Relaxed surfaces of CaMoO4 (I41/amd)

Miller indices refer to the conventional cell with roughly a = 7.4 Å, c = 6.4 Å. A slab's termination, or an adsorbate's site, needn't be the most stable one. Unless it was free, the lattice is the bulk crystal's, which may come from another functional.

A (100) slab (6 Ca, 6 Mo and 24 O atoms), relaxed in r2SCAN+rVV10:
36
Lattice="6.5723 0 0 0 7.3239 0 0 0 25.115" pbc="T T F"
O 0.347 1.831 7.572
O 6.225 5.493 7.572
O 4.617 0.452 8.781
Mo 5.744 1.831 8.847
O 4.617 3.21 8.781
O 1.955 4.114 8.781
Mo 0.828 5.493 8.847
O 1.955 6.872 8.781
Ca 2.413 1.831 8.95
Ca 4.159 5.493 8.95
O 0.207 1.831 10.292
O 6.366 5.493 10.292
O 3 1.831 11.173
O 3.573 5.493 11.173
O 5.181 0.442 12.557
Ca 0.793 1.831 12.557
Mo 4.097 1.831 12.557
O 5.181 3.22 12.557
O 1.391 4.104 12.557
Mo 2.476 5.493 12.557
Ca 5.779 5.493 12.557
O 1.391 6.882 12.557
O 3 1.831 13.942
O 3.573 5.493 13.942
O 0.207 1.831 14.823
O 6.366 5.493 14.823
Ca 2.413 1.831 16.165
Ca 4.159 5.493 16.165
O 4.617 0.452 16.334
Mo 5.744 1.831 16.268
O 4.617 3.21 16.334
O 1.955 4.114 16.334
Mo 0.828 5.493 16.268
O 1.955 6.872 16.334
O 0.347 1.831 17.543
O 6.225 5.493 17.543

A (310) slab (10 Ca, 10 Mo and 40 O atoms), relaxed in r2SCAN+rVV10:
60
Lattice="6.5723 0 0 -3.2862 11.58 0 0 0 28.071" pbc="T T F"
O 2.814 10.764 7.585
O 2.077 0.537 8.268
O 3.579 7.037 8.725
Mo -2.474 11.003 8.761
Ca 0.801 10.922 8.894
O -1.478 9.566 9.133
O 1.285 8.764 9.428
O 2.919 3.594 9.913
Mo 2.428 7.482 9.936
Ca -0.91 7.519 10.038
O 3.134 11.534 10.165
O 1.306 6.161 10.332
O -1.341 5.299 10.576
O 3.561 0.106 10.981
Mo 4.104 4.026 11.106
Ca 0.855 4.061 11.2
O 3.472 7.937 11.3
O 5.234 2.702 11.484
O 1.395 1.904 11.912
O -0.304 8.245 12.138
Mo 2.472 0.565 12.302
Ca 5.765 0.583 12.293
O 3.088 4.515 12.476
O -1.909 10.845 12.77
O 1.894 9.988 13
O 0.278 4.777 13.301
Mo 0.805 8.677 13.447
Ca 4.072 8.681 13.444
O 3.578 0.997 13.604
O 1.888 7.357 13.883
O 4.685 6.539 14.188
O -0.292 1.319 14.467
Mo -0.805 5.219 14.624
Ca 2.5 5.216 14.626
O -0.278 9.119 14.77
O 4.679 3.908 15.071
O 1.909 3.051 15.301
O 3.484 9.381 15.595
Ca 4.093 1.733 15.778
Mo 0.814 1.751 15.768
O 0.304 5.651 15.933
O 1.891 0.412 16.159
O 1.338 11.194 16.587
O 3.1 5.959 16.771
Ca -0.855 9.835 16.871
Mo 2.468 9.87 16.965
O -0.275 2.21 17.09
O 1.341 8.597 17.495
O -1.306 7.735 17.739
O 3.438 2.362 17.906
Ca 0.91 6.377 18.033
Mo 4.144 6.414 18.135
O -2.919 10.302 18.157
O -1.285 5.132 18.643
O 1.478 4.33 18.938
Ca -0.801 2.974 19.177
Mo 2.474 2.893 19.31
O 2.993 6.859 19.346
O 1.209 1.779 19.803
O 3.758 3.132 20.486

A (101) slab (6 Ca, 6 Mo and 24 O atoms), relaxed in r2SCAN+rVV10:
36
Lattice="6.1334 0 0 -1.7607 5.8752 0 0 0 28.4717" pbc="T T F"
O 3.19 2.682 7.786
O -1.228 4.988 7.786
Ca 1.56 1.122 7.864
O 1.707 5.576 8.309
O -0.152 2.396 8.513
Mo 4.555 3.457 8.578
Mo 1.54 5.701 10.036
O 1.87 0.89 10.169
O 4.3 3.647 10.321
O 4.745 0.494 10.803
O 1.315 4.126 10.803
Ca 0.179 2.149 11.197
Ca 3.317 4.378 12.37
O 0.552 0.143 12.866
O 2.208 2.368 12.866
O 5.228 2.956 13.071
O 1.636 5.63 13.45
Mo 1.992 0.8 13.641
Mo 5.05 3.088 14.831
O 3.646 4.134 15.022
O 1.814 0.932 15.401
O 4.834 1.52 15.606
O 0.357 3.746 15.606
Ca 1.965 5.385 16.101
Ca 0.73 1.739 17.275
O 2.298 3.394 17.669
O 3.967 5.637 17.669
O 2.743 0.241 18.151
O 5.172 2.998 18.302
Mo 3.742 4.062 18.436
Mo 2.488 0.431 19.894
O 1.061 1.492 19.959
O 3.575 4.187 20.163
Ca -0.65 2.766 20.607
O 3.853 1.206 20.686
O 0.376 4.776 20.686

A (100) slab (10 Ca, 10 Mo and 40 O atoms), relaxed in r2SCAN+rVV10 with the first 16 atoms held:
60
Lattice="6.5723 0 0 0 7.3239 0 0 0 32.4389" pbc="T T F"
O 3.015 1.831 13.943
O 3.557 5.493 13.943
O 0.271 1.831 14.834
O 6.301 5.493 14.834
O 4.658 0.445 16.219
Ca 2.465 1.831 16.219
Mo 5.751 1.831 16.219
O 4.658 3.217 16.219
O 1.914 4.107 16.219
Mo 0.822 5.493 16.219
Ca 4.108 5.493 16.219
O 1.914 6.878 16.219
O 0.271 1.831 17.605
O 6.301 5.493 17.605
O 3.015 1.831 18.496
O 3.557 5.493 18.496
O 0.348 1.831 7.568
O 6.224 5.493 7.568
O 4.618 0.452 8.778
Mo 5.744 1.831 8.842
O 4.618 3.21 8.778
O 1.955 4.114 8.778
Mo 0.828 5.493 8.842
O 1.955 6.872 8.778
Ca 2.415 1.831 8.95
Ca 4.158 5.493 8.95
O 0.207 1.831 10.288
O 6.365 5.493 10.288
O 2.998 1.831 11.173
O 3.574 5.493 11.173
Ca 0.807 1.831 12.546
Ca 5.766 5.493 12.546
O 5.19 0.444 12.565
Mo 4.102 1.831 12.557
O 5.19 3.218 12.565
O 1.382 4.106 12.565
Mo 2.471 5.493 12.557
O 1.382 6.88 12.565
O 5.19 0.444 19.874
Ca 0.807 1.831 19.893
Mo 4.102 1.831 19.882
O 5.19 3.218 19.874
O 1.382 4.106 19.874
Mo 2.471 5.493 19.882
Ca 5.766 5.493 19.893
O 1.382 6.88 19.874
O 2.998 1.831 21.266
O 3.574 5.493 21.266
O 0.207 1.831 22.151
O 6.365 5.493 22.151
Ca 2.415 1.831 23.489
Ca 4.158 5.493 23.489
Mo 5.744 1.831 23.597
Mo 0.828 5.493 23.597
O 4.618 0.452 23.661
O 4.618 3.21 23.661
O 1.955 4.114 23.661
O 1.955 6.872 23.661
O 0.348 1.831 24.871
O 6.224 5.493 24.871
